Relaxed structures from a DFT study of interstitial H in a stack of monoclinic HfO2(001) between Ti3AlC(001) electrodes

They can include metastable forms and reference structures, such as a clean host or a free molecule. Learned potentials proposed many of the starting structures, and made any amorphous part.

A periodic cell (Al24C16HHf60O120Ti56, net moment 0.4 μB), relaxed in r2SCAN:
277
Lattice="11.465 0 0 0.1213 11.555 0 -0.1703 -0.0264 27.0617" pbc="T T T"
Al 5.277 0.037 0.013
Ti 5.633 3.128 -0.001
Ti 2.607 6.079 0.039
Al 8.387 8.844 0.018
Al 11.014 0.039 0.051
Al 8.297 3.096 0.222
Al 5.451 5.799 0.212
Al 2.558 8.816 0.175
Ti 1.084 1.589 1.827
Ti 6.885 10.226 1.836
Ti 3.915 1.585 1.856
Ti 1.122 4.432 1.88
Ti 9.733 7.325 1.932
C 2.472 0.128 1.962
C 8.217 0.115 2.028
Ti 6.762 1.529 2.015
Ti 9.68 1.549 2.05
C 11.119 3.004 2.045
Ti 3.935 4.414 2.028
Ti 6.917 7.375 1.986
C 5.442 8.772 1.993
C 11.181 8.78 2.013
Ti 4.051 10.248 2.013
Ti 9.728 10.203 1.972
C 5.386 3.006 2.087
Ti 9.747 4.49 2.129
C 2.55 5.889 2.106
C 8.292 5.894 2.075
Ti 1.085 7.288 2.051
Ti 4.017 7.313 2.129
Ti 1.141 10.242 2.069
Ti 6.84 4.46 2.228
Ti 8.135 0.028 4.105
Al 5.348 0.112 4.114
Al 11.081 0.135 4.087
Ti 2.537 0.229 4.068
Al 2.518 3 4.128
Ti 11.236 3.046 4.141
Ti 11.092 8.711 4.109
Al 2.587 8.775 4.111
Al 8.31 8.779 4.125
Ti 5.546 8.857 4.104
Ti 5.291 2.914 4.171
Al 8.263 2.984 4.159
Ti 2.476 5.782 4.179
Al 5.419 5.899 4.174
Al 11.154 5.891 4.17
Ti 8.347 5.992 4.209
Ti 1.148 10.235 6.048
Ti 9.674 1.543 6.142
C 2.486 0.118 6.165
C 8.223 0.102 6.185
C 11.111 3.003 6.241
Ti 6.854 4.437 6.189
Ti 4.005 7.338 6.159
C 5.451 8.784 6.187
C 11.176 8.778 6.211
Ti 9.724 10.186 6.192
Ti 4.079 10.279 6.2
Ti 6.74 1.477 6.28
Ti 1.104 1.597 6.275
C 5.403 2.991 6.263
Ti 3.941 4.419 6.278
Ti 9.749 4.497 6.258
C 2.554 5.899 6.287
Ti 1.083 7.295 6.275
Ti 6.911 7.374 6.305
Ti 3.926 1.559 6.378
Ti 1.118 4.433 6.437
C 8.28 5.902 6.378
Ti 9.708 7.368 6.412
Ti 6.911 10.201 6.394
Al 2.596 8.883 8.028
Al 11.04 0.051 8.089
Al 8.286 2.948 8.062
Al 5.412 5.86 8.132
Al 11.11 5.872 8.249
Al 5.298 0.077 8.34
Ti 8.266 0.224 8.296
Al 2.596 3.071 8.286
Ti 5.37 3.179 8.336
Ti 5.395 8.604 8.27
Ti 11.361 8.968 8.329
Ti 2.384 11.544 8.271
Ti 11.106 2.769 8.376
Ti 2.66 6.161 8.431
Ti 8.296 5.537 8.542
Al 8.46 8.931 8.504
O 3.539 3.216 9.919
O 10.295 5.894 9.943
O 2.452 0.713 10.02
O 7.996 0.965 10.14
O 5.773 8.277 10.147
O 11.35 8.589 10.243
O 5.265 11.512 10.296
O 0.224 2.391 10.353
O 7.596 4.838 10.54
O 2.552 6.733 10.464
Hf 10.895 4.143 10.95
Hf 6.402 6.423 10.892
Hf 1.836 8.546 10.867
Hf 4.019 1.567 11.016
Hf 8.808 10.899 10.995
Hf 7.745 2.835 11.107
Hf 0.81 0.646 11.212
Hf 3.172 4.938 11.201
Hf 10.076 7.424 11.247
Hf 5.436 9.8 11.349
O 5.792 2.531 11.493
O 10.361 0.083 11.697
O 1.186 4.704 11.691
O 8.095 7.237 11.73
O 3.502 9.428 11.676
O 5.06 5.374 12.092
O 9.601 3.085 12.156
O 7.339 10.039 12.232
O 2.725 0.766 12.439
O 0.453 7.637 12.45
O 1.256 10.157 12.495
O 8.069 0.935 12.645
O 3.506 3.175 12.552
O 10.341 5.599 12.561
O 5.769 7.848 12.654
O 9.667 8.906 12.941
O 0.453 1.621 13.056
O 7.363 3.851 13.065
O 2.818 6.065 13.128
O 5.106 10.836 13.163
H 9.573 9.834 13.27
Hf 5.393 3.543 13.437
Hf 9.928 1.229 13.49
Hf 0.813 5.816 13.524
Hf 7.583 8.158 13.526
Hf 3.101 10.468 13.517
Hf 9.062 4.55 13.88
Hf 4.48 6.826 13.921
Hf 6.896 11.515 13.926
Hf 2.211 2.215 13.97
Hf 0.156 9.13 13.958
O 5.79 1.727 14.248
O 1.257 3.992 14.31
O 8.205 6.399 14.303
O 3.546 8.618 14.296
O 10.496 10.927 14.265
O 9.98 2.871 14.835
O 5.436 5.148 14.831
O 7.788 9.788 14.865
O 3.096 0.501 14.977
O 0.952 7.43 14.969
O 8.481 0.782 15.193
O 3.88 3.102 15.17
O 10.801 5.423 15.168
O 6.232 7.735 15.207
O 1.65 10.025 15.178
O 8.062 4.259 15.724
O 10.382 8.802 15.67
O 1.146 1.905 15.782
O 3.574 6.567 15.832
O 5.911 11.212 15.805
Hf 4.781 1.42 16.135
Hf 0.223 3.732 16.126
Hf 7.139 6.052 16.142
Hf 9.48 10.643 16.129
Hf 2.593 8.325 16.182
Hf 8.534 2.436 16.522
Hf 1.644 0.105 16.598
Hf 3.972 4.708 16.556
Hf 10.882 7.035 16.567
Hf 6.315 9.371 16.569
O 6.523 2.164 16.887
O 1.959 4.47 16.898
O 4.313 9.11 16.913
O 11.215 11.318 16.921
O 8.872 6.708 16.97
O 10.415 2.698 17.465
O 5.87 5.021 17.511
O 8.22 9.633 17.516
O 3.545 0.391 17.56
O 1.314 7.315 17.556
O 8.823 0.547 17.775
O 4.252 2.848 17.773
O 11.168 5.172 17.799
O 6.61 7.485 17.81
O 2.055 9.78 17.835
O 1.264 1.096 18.41
O 8.162 3.484 18.35
O 3.617 5.674 18.448
O 10.51 8.11 18.364
O 5.953 10.332 18.429
Hf 10.709 0.825 18.741
Hf 6.159 3.148 18.734
Hf 1.604 5.44 18.773
Hf 8.501 7.774 18.788
Hf 3.949 10.071 18.801
Hf 3.012 1.809 19.194
Hf 9.879 4.173 19.163
Hf 5.349 6.46 19.199
Hf 0.774 8.749 19.212
Hf 7.693 11.08 19.183
O 6.634 1.335 19.528
O 2.002 3.571 19.503
O 4.347 8.225 19.541
O 11.353 10.582 19.606
O 9.058 6.025 19.675
O 10.766 2.49 20.035
O 1.673 7.07 20.144
O 3.904 0.128 20.158
O 6.277 4.766 20.163
O 8.582 9.4 20.156
O 4.69 2.731 20.347
O 9.256 0.401 20.367
O 0.14 5.019 20.447
O 7.022 7.345 20.418
O 2.464 9.637 20.539
O 8.794 3.846 20.951
O 11.15 8.411 21.013
O 6.653 10.802 21.013
O 1.971 1.478 21.076
O 4.37 6.172 21.065
Hf 5.538 1.006 21.345
Hf 1.006 3.3 21.345
Hf 7.925 5.654 21.447
Hf 3.405 7.94 21.445
Hf 10.296 10.285 21.407
Hf 9.242 2.043 21.724
Hf 4.858 4.32 21.801
Hf 0.237 6.634 21.829
Hf 7.108 8.991 21.838
Hf 2.473 11.221 21.931
O 2.802 3.951 22.113
O 7.285 1.636 22.225
O 5.096 8.732 22.209
O 0.516 10.894 22.376
O 11.14 2.27 22.505
O 9.734 5.961 22.502
O 2.109 6.855 22.675
O 4.248 0.031 22.788
O 6.685 4.635 22.832
O 9.071 9.224 22.763
O 9.564 0.227 22.942
O 5.034 2.453 22.892
O 7.432 7.192 22.974
O 0.538 4.724 23.133
O 2.848 9.338 23.291
O 8.864 3.141 23.572
O 11.329 7.76 23.61
O 4.436 5.304 23.67
O 6.783 10.073 23.675
O 1.942 0.71 23.865
Hf 2.483 4.876 23.93
Hf -0.064 0.851 23.979
Hf 6.979 2.539 24.091
Hf 9.321 7.375 24.062
Hf 4.803 9.784 24.121
Hf 3.777 1.585 24.327
Hf 10.301 4.308 24.291
Hf 6.139 6.169 24.435
Hf 8.649 10.67 24.377
Hf 1.617 8.146 24.507
O 5.338 7.974 24.87
O 7.62 0.812 24.959
O 2.651 3.202 25.018
O 8.183 5.954 25.009
O 11.132 2.603 25.051
O 2.252 6.397 25.176
O 5.354 2.38 25.307
O 10.564 11.239 25.314
O 9.042 8.858 25.415
O 4.3 11.456 25.416
Al 2.416 3.038 26.949
Ti 5.179 8.497 26.907
Ti 2.533 11.438 26.93
Ti 7.92 0.374 26.989
Ti 10.88 3.027 26.96
Ti 8.002 5.684 26.979
Al 10.899 5.822 26.954
Ti 11.046 8.727 26.976

A periodic cell (Al24C16HHf60O120Ti56, net moment 0.4 μB), relaxed in r2SCAN:
277
Lattice="11.465 0 0 0.1213 11.555 0 -0.1703 -0.0264 27.0617" pbc="T T T"
Al 5.29 0.035 0.011
Ti 5.642 3.117 0.005
Ti 2.624 6.069 0.039
Al 8.399 8.838 0.019
Al 11.028 0.036 0.054
Al 8.309 3.093 0.228
Al 5.467 5.79 0.216
Al 2.569 8.811 0.173
Ti 1.103 1.585 1.833
Ti 6.897 10.225 1.838
Ti 3.938 1.573 1.863
Ti 1.135 4.429 1.886
Ti 9.753 7.312 1.934
C 2.489 0.122 1.965
C 8.233 0.109 2.034
Ti 6.783 1.528 2.02
Ti 3.95 4.402 2.034
Ti 1.107 7.284 2.048
Ti 6.936 7.369 1.988
C 5.459 8.765 1.994
C 11.197 8.773 2.005
Ti 4.065 10.238 2.013
Ti 9.74 10.194 1.979
Ti 9.699 1.541 2.054
C 5.403 2.998 2.1
C 11.136 2.997 2.053
Ti 9.76 4.479 2.135
C 2.568 5.881 2.106
C 8.308 5.886 2.081
Ti 4.039 7.3 2.13
Ti 1.155 10.238 2.072
Ti 6.855 4.455 2.233
Ti 8.153 0.03 4.114
Al 5.37 0.107 4.121
Al 11.102 0.134 4.087
Ti 2.562 0.221 4.072
Al 2.54 2.99 4.138
Ti 11.116 8.698 4.098
Al 2.611 8.763 4.107
Ti 5.563 8.85 4.104
Al 8.327 8.767 4.122
Ti 5.317 2.908 4.188
Al 8.283 2.975 4.172
Ti 11.255 3.041 4.151
Ti 2.497 5.769 4.18
Al 5.442 5.888 4.183
Al 11.175 5.878 4.174
Ti 8.368 5.973 4.221
Ti 1.172 10.231 6.025
C 2.513 0.109 6.171
C 8.246 0.098 6.208
Ti 9.704 1.526 6.155
Ti 6.879 4.426 6.219
Ti 4.038 7.323 6.162
C 5.477 8.773 6.189
C 11.2 8.77 6.193
Ti 9.744 10.177 6.16
Ti 4.099 10.264 6.202
Ti 6.773 1.476 6.311
Ti 1.137 1.593 6.285
C 5.428 2.981 6.289
C 11.137 2.993 6.252
Ti 3.96 4.402 6.294
Ti 9.766 4.474 6.282
C 2.578 5.888 6.282
Ti 1.116 7.291 6.266
Ti 6.945 7.368 6.31
Ti 3.963 1.538 6.398
C 8.306 5.888 6.405
Ti 9.75 7.337 6.404
Ti 6.918 10.21 6.382
Ti 1.13 4.438 6.468
Al 2.616 8.872 8.01
Al 11.077 0.017 8.075
Al 8.313 2.91 8.096
Al 5.458 5.859 8.139
Ti 8.325 0.149 8.335
Al 2.61 3.048 8.3
Al 11.128 5.895 8.291
Ti 5.423 8.603 8.279
Ti 11.364 8.927 8.306
Ti 2.419 11.529 8.278
Al 5.334 0.057 8.366
Ti 11.15 2.743 8.386
Ti 5.369 3.191 8.374
Ti 2.707 6.148 8.42
Al 8.45 8.926 8.392
Ti 8.364 5.506 8.596
O 3.558 3.202 9.926
O 10.218 5.85 9.942
O 2.464 0.693 10.027
O 8.071 0.907 10.117
O 11.428 8.256 10.088
O 5.79 8.275 10.152
O 0.289 2.425 10.326
O 5.275 11.468 10.304
O 2.633 6.721 10.444
O 7.61 4.811 10.598
Hf 6.446 6.42 10.923
Hf 1.842 8.506 10.854
Hf 4.037 1.541 11.027
Hf 10.913 4.147 10.952
Hf 7.77 2.77 11.122
Hf 3.193 4.927 11.23
Hf 8.898 10.856 11.205
Hf 0.838 0.659 11.27
Hf 10.162 7.402 11.416
Hf 5.435 9.771 11.403
O 5.808 2.507 11.469
O 10.353 0.387 11.667
O 1.207 4.723 11.682
O 8.146 7.305 11.705
O 3.496 9.394 11.687
O 5.097 5.36 12.098
O 9.986 9.363 12.094
O 9.613 3.108 12.167
O 7.325 10.028 12.3
O 0.587 7.628 12.404
O 1.219 10.212 12.419
O 2.739 0.78 12.452
O 8.064 0.91 12.643
O 3.527 3.174 12.556
O 10.394 5.559 12.574
O 5.828 7.826 12.664
O 0.486 1.667 13.089
O 7.378 3.755 13.101
O 2.854 6.043 13.131
O 5.075 10.83 13.182
Hf 9.941 1.282 13.51
Hf 5.406 3.539 13.453
Hf 3.031 10.454 13.514
Hf 0.836 5.847 13.558
H 9.832 7.77 13.637
Hf 7.67 8.149 13.554
Hf 11.333 9.189 13.802
Hf 9.061 4.54 13.888
Hf 4.501 6.839 13.93
Hf 6.878 11.498 13.943
Hf 2.232 2.238 13.995
O 5.757 1.708 14.243
O 1.276 4.022 14.332
O 8.052 6.285 14.25
O 3.551 8.62 14.284
O 10.477 11.003 14.27
O 5.423 5.145 14.848
O 9.993 2.889 14.866
O 0.887 7.465 14.939
O 7.813 9.781 14.877
O 3.084 0.503 14.98
O 1.603 10.042 15.119
O 8.435 0.82 15.196
O 3.883 3.108 15.185
O 10.778 5.429 15.173
O 6.244 7.745 15.21
O 10.405 8.902 15.723
O 1.152 1.928 15.8
O 8.068 4.256 15.753
O 3.545 6.577 15.82
O 5.911 11.206 15.818
Hf 4.764 1.413 16.14
Hf 0.206 3.748 16.134
Hf 7.114 6.034 16.141
Hf 2.529 8.352 16.123
Hf 9.456 10.682 16.129
Hf 8.516 2.438 16.54
Hf 10.866 7.078 16.524
Hf 1.619 0.098 16.57
Hf 3.949 4.725 16.557
Hf 6.29 9.361 16.577
O 6.501 2.173 16.893
O 1.945 4.481 16.908
O 8.846 6.764 16.913
O 4.278 9.114 16.901
O 11.192 11.374 16.918
O 10.403 2.711 17.486
O 5.848 5.02 17.52
O 1.293 7.323 17.537
O 8.195 9.651 17.528
O 3.526 0.387 17.557
O 8.801 0.56 17.786
O 4.229 2.847 17.779
O 11.144 5.188 17.796
O 6.587 7.484 17.816
O 2.017 9.788 17.81
O 1.253 1.088 18.417
O 8.142 3.48 18.372
O 10.492 8.101 18.365
O 5.926 10.325 18.44
O 3.599 5.683 18.453
Hf 10.702 0.834 18.741
Hf 6.135 3.151 18.736
Hf 1.582 5.451 18.763
Hf 8.487 7.784 18.771
Hf 3.92 10.071 18.779
Hf 2.99 1.811 19.185
Hf 9.869 4.176 19.157
Hf 5.33 6.466 19.198
Hf 0.754 8.75 19.194
Hf 7.673 11.08 19.18
O 6.607 1.332 19.527
O 1.98 3.577 19.502
O 4.326 8.229 19.541
O 11.329 10.579 19.598
O 9.023 6.022 19.651
O 10.755 2.494 20.048
O 1.657 7.079 20.139
O 3.883 0.13 20.159
O 6.262 4.772 20.17
O 8.567 9.401 20.158
O 9.24 0.405 20.37
O 4.675 2.737 20.354
O 0.121 5.028 20.447
O 7.006 7.352 20.422
O 2.444 9.644 20.53
O 8.788 3.853 20.96
O 11.135 8.414 21.011
O 6.64 10.804 21.019
O 1.956 1.486 21.084
O 4.356 6.178 21.073
Hf 5.521 1.007 21.338
Hf 0.992 3.307 21.34
Hf 7.911 5.656 21.436
Hf 3.389 7.946 21.435
Hf 10.283 10.286 21.396
Hf 9.233 2.045 21.719
Hf 4.847 4.324 21.799
Hf 0.225 6.641 21.82
Hf 7.095 8.992 21.829
Hf 2.465 11.226 21.918
O 2.792 3.956 22.113
O 7.272 1.64 22.223
O 5.081 8.739 22.209
O 0.505 10.904 22.369
O 11.125 2.283 22.518
O 9.723 5.974 22.493
O 2.096 6.858 22.675
O 4.236 0.031 22.789
O 6.677 4.637 22.836
O 9.058 9.223 22.762
O 9.554 0.226 22.943
O 5.023 2.454 22.897
O 7.417 7.195 22.977
O 0.529 4.729 23.136
O 2.835 9.338 23.29
O 8.853 3.14 23.581
O 11.319 7.766 23.611
O 4.429 5.307 23.676
O 6.773 10.076 23.68
O 1.935 0.71 23.871
Hf 2.476 4.877 23.926
Hf -0.072 0.845 23.968
Hf 9.308 7.381 24.047
Hf 6.969 2.536 24.082
Hf 4.794 9.781 24.113
Hf 3.77 1.583 24.328
Hf 10.301 4.292 24.29
Hf 6.137 6.168 24.431
Hf 8.64 10.669 24.373
Hf 1.611 8.139 24.497
O 5.334 7.975 24.874
O 7.62 0.813 24.965
O 2.654 3.207 25.025
O 8.185 5.958 25.011
O 11.134 2.598 25.06
O 2.254 6.396 25.18
O 5.354 2.369 25.314
O 10.559 11.246 25.32
O 9.048 8.857 25.415
O 4.299 11.451 25.419
Ti 5.195 8.488 26.91
Ti 2.549 11.433 26.931
Ti 7.937 0.369 26.991
Al 2.428 3.032 26.954
Ti 10.892 3.022 26.967
Ti 8.015 5.681 26.98
Al 10.913 5.814 26.956
Ti 11.053 8.724 26.974

A periodic cell (Al24C16HHf60O120Ti56), relaxed in HSE06:
277
Lattice="11.465 0 0 0.1213 11.555 0 -0.1703 -0.0264 27.0617" pbc="T T T"
Al 5.275 0.035 0.036
Ti 5.627 3.116 0.023
Ti 11.275 8.725 -0.001
Al 8.408 8.85 0.041
Al 11.012 0.015 0.055
Ti 2.607 6.066 0.065
Al 8.299 3.11 0.248
Al 5.467 5.789 0.232
Al 2.553 8.803 0.205
Ti 1.085 1.583 1.831
Ti 6.886 10.232 1.85
Ti 3.932 1.574 1.865
Ti 1.13 4.424 1.897
C 2.478 0.133 1.987
C 8.22 0.103 2.044
Ti 6.791 1.546 2.026
Ti 3.937 4.403 2.029
Ti 9.742 7.315 1.962
Ti 6.917 7.373 1.976
C 5.446 8.78 2.017
C 11.184 8.777 2.044
Ti 4.054 10.244 2.03
Ti 9.736 10.208 1.993
Ti 9.689 1.536 2.068
C 5.394 3.004 2.109
C 11.123 2.999 2.071
Ti 9.749 4.481 2.14
C 2.559 5.882 2.115
C 8.298 5.893 2.089
Ti 1.103 7.287 2.077
Ti 4.037 7.295 2.132
Ti 1.157 10.238 2.094
Ti 6.842 4.465 2.234
Ti 8.148 0.035 4.112
Al 5.366 0.118 4.119
Al 11.097 0.14 4.091
Ti 2.561 0.231 4.075
Al 2.533 2.99 4.136
Ti 11.092 8.714 4.107
Al 2.602 8.762 4.108
Al 8.311 8.771 4.12
Ti 5.562 8.864 4.103
Ti 5.302 2.914 4.186
Al 8.273 2.979 4.169
Ti 11.257 3.039 4.157
Ti 2.487 5.749 4.171
Al 5.43 5.896 4.178
Al 11.166 5.883 4.171
Ti 8.363 5.984 4.22
Ti 1.165 10.235 6.014
Ti 9.701 1.526 6.145
Ti 4.023 7.334 6.147
C 2.502 0.12 6.161
C 8.238 0.104 6.197
C 11.125 3.006 6.242
Ti 6.87 4.432 6.205
C 2.569 5.885 6.246
Ti 1.115 7.296 6.249
C 5.466 8.782 6.17
C 11.19 8.771 6.184
Ti 9.73 10.178 6.156
Ti 4.094 10.276 6.188
Ti 6.769 1.483 6.297
Ti 1.12 1.599 6.289
C 5.423 2.983 6.281
Ti 3.948 4.402 6.289
Ti 9.755 4.486 6.273
Ti 6.936 7.383 6.297
Ti 3.96 1.543 6.396
C 8.289 5.9 6.389
Ti 9.739 7.34 6.403
Ti 6.904 10.224 6.372
Ti 1.119 4.441 6.475
Al 2.603 8.878 7.976
Al 11.077 0.007 8.053
Al 8.3 2.91 8.054
Al 5.45 5.878 8.099
Ti 5.41 8.616 8.248
Al 5.331 0.059 8.346
Ti 8.326 0.152 8.313
Al 2.594 3.029 8.27
Al 11.125 5.917 8.267
Ti 2.696 6.183 8.337
Ti 11.362 8.924 8.284
Ti 2.418 11.531 8.258
Ti 11.142 2.715 8.35
Ti 5.315 3.241 8.354
Al 8.441 8.934 8.37
Ti 8.378 5.492 8.568
O 3.564 3.228 9.908
O 10.216 5.85 9.929
O 2.461 0.715 9.995
O 8.098 0.919 10.095
O 5.749 8.25 10.118
O 11.428 8.264 10.069
O 0.273 2.423 10.292
O 5.265 11.462 10.295
O 2.607 6.669 10.369
O 7.595 4.78 10.579
Hf 1.849 8.478 10.821
Hf 10.916 4.145 10.929
Hf 6.464 6.411 10.887
Hf 4.041 1.541 10.996
Hf 7.773 2.77 11.116
Hf 0.839 0.658 11.241
Hf 3.213 4.929 11.236
Hf 8.899 10.862 11.19
Hf 10.166 7.402 11.399
Hf 5.435 9.755 11.38
O 5.811 2.494 11.477
O 10.363 0.374 11.663
O 1.217 4.709 11.669
O 8.15 7.284 11.694
O 3.497 9.362 11.677
O 5.108 5.361 12.09
O 9.972 9.358 12.09
O 9.618 3.107 12.153
O 7.324 10.023 12.28
O 2.745 0.779 12.425
O 0.591 7.621 12.379
O 1.23 10.203 12.412
O 3.538 3.176 12.545
O 8.08 0.892 12.634
O 10.409 5.547 12.559
O 5.843 7.821 12.648
O 0.495 1.668 13.062
O 7.39 3.746 13.089
O 2.865 6.051 13.093
O 5.077 10.823 13.153
Hf 5.419 3.528 13.444
Hf 9.955 1.275 13.499
Hf 0.844 5.841 13.539
Hf 7.678 8.142 13.538
Hf 3.038 10.447 13.495
H 9.853 7.743 13.602
Hf 11.34 9.187 13.784
Hf 9.07 4.537 13.884
Hf 4.515 6.839 13.921
Hf 6.877 11.488 13.932
Hf 2.235 2.234 13.982
O 5.769 1.702 14.245
O 1.292 4.026 14.332
O 8.067 6.284 14.251
O 3.566 8.619 14.283
O 10.49 11.001 14.269
O 5.425 5.141 14.838
O 9.995 2.886 14.856
O 0.887 7.463 14.921
O 7.811 9.777 14.863
O 3.082 0.504 14.964
O 1.621 10.034 15.114
O 8.446 0.81 15.192
O 3.895 3.098 15.18
O 10.79 5.421 15.164
O 6.255 7.735 15.201
O 8.071 4.247 15.74
O 10.397 8.89 15.694
O 1.149 1.92 15.777
O 3.539 6.563 15.792
O 5.906 11.193 15.797
Hf 4.77 1.405 16.133
Hf 0.215 3.741 16.127
Hf 7.124 6.026 16.136
Hf 2.537 8.344 16.111
Hf 9.464 10.673 16.119
Hf 8.518 2.43 16.539
Hf 10.867 7.075 16.515
Hf 1.62 0.095 16.563
Hf 3.953 4.721 16.553
Hf 6.291 9.355 16.574
O 6.506 2.158 16.902
O 1.952 4.466 16.915
O 8.852 6.751 16.921
O 4.283 9.095 16.91
O 11.197 11.363 16.921
O 3.523 0.387 17.549
O 10.402 2.711 17.481
O 5.849 5.019 17.516
O 1.289 7.325 17.526
O 8.193 9.65 17.522
O 8.813 0.554 17.785
O 4.242 2.843 17.78
O 11.156 5.18 17.794
O 6.599 7.479 17.814
O 2.029 9.784 17.808
O 10.495 8.108 18.348
O 1.258 1.098 18.401
O 8.147 3.482 18.365
O 3.604 5.697 18.434
O 5.928 10.337 18.423
Hf 10.709 0.835 18.738
Hf 6.144 3.15 18.738
Hf 1.591 5.451 18.757
Hf 8.495 7.784 18.771
Hf 3.927 10.071 18.777
Hf 2.992 1.815 19.185
Hf 9.873 4.176 19.161
Hf 5.334 6.469 19.203
Hf 0.753 8.753 19.191
Hf 7.673 11.084 19.181
O 6.622 1.339 19.545
O 1.994 3.586 19.516
O 4.343 8.237 19.558
O 11.333 10.581 19.601
O 9.036 6.025 19.662
O 10.755 2.494 20.051
O 1.652 7.082 20.135
O 3.879 0.137 20.158
O 6.26 4.776 20.171
O 8.563 9.406 20.16
O 9.247 0.403 20.375
O 4.687 2.733 20.363
O 7.017 7.35 20.425
O 0.13 5.023 20.451
O 2.454 9.639 20.534
O 8.791 3.853 20.961
O 11.13 8.411 20.999
O 6.631 10.802 21.009
O 1.95 1.488 21.07
O 4.35 6.173 21.062
Hf 1 3.307 21.346
Hf 5.53 1.01 21.351
Hf 7.92 5.658 21.442
Hf 3.39 7.942 21.438
Hf 10.283 10.283 21.396
Hf 9.225 2.042 21.728
Hf 4.851 4.328 21.813
Hf 0.223 6.637 21.819
Hf 7.087 9.002 21.845
Hf 2.471 11.236 21.915
O 2.798 3.951 22.136
O 5.077 8.729 22.237
O 7.272 1.639 22.251
O 0.507 10.911 22.36
O 11.113 2.309 22.535
O 9.73 5.979 22.522
O 2.091 6.852 22.675
O 4.235 0.035 22.794
O 6.679 4.658 22.836
O 9.054 9.236 22.773
O 5.032 2.458 22.92
O 9.558 0.229 22.953
O 7.431 7.202 22.977
O 0.538 4.735 23.154
O 2.833 9.331 23.308
O 8.852 3.135 23.592
O 11.32 7.782 23.589
O 4.439 5.332 23.676
O 6.768 10.093 23.678
O 1.939 0.732 23.832
Hf 2.487 4.892 23.938
Hf -0.067 0.827 23.956
Hf 9.312 7.422 24.042
Hf 6.969 2.539 24.123
Hf 4.786 9.777 24.13
Hf 3.765 1.588 24.343
Hf 10.323 4.229 24.313
Hf 6.156 6.186 24.445
Hf 8.636 10.684 24.41
Hf 1.59 8.132 24.508
O 5.374 8.003 24.919
O 7.627 0.816 25.001
O 2.66 3.217 25.031
O 8.203 6 25.032
O 11.143 2.569 25.084
O 2.292 6.417 25.202
O 5.351 2.356 25.341
O 10.612 11.203 25.305
O 8.957 8.854 25.402
O 4.276 11.449 25.428
Ti 7.915 0.407 27.042
Al 2.418 3.034 26.97
Ti 10.878 3.023 26.99
Ti 8.012 5.692 26.996
Al 10.917 5.827 26.976
Ti 5.192 8.467 26.964
Ti 2.555 11.415 26.967
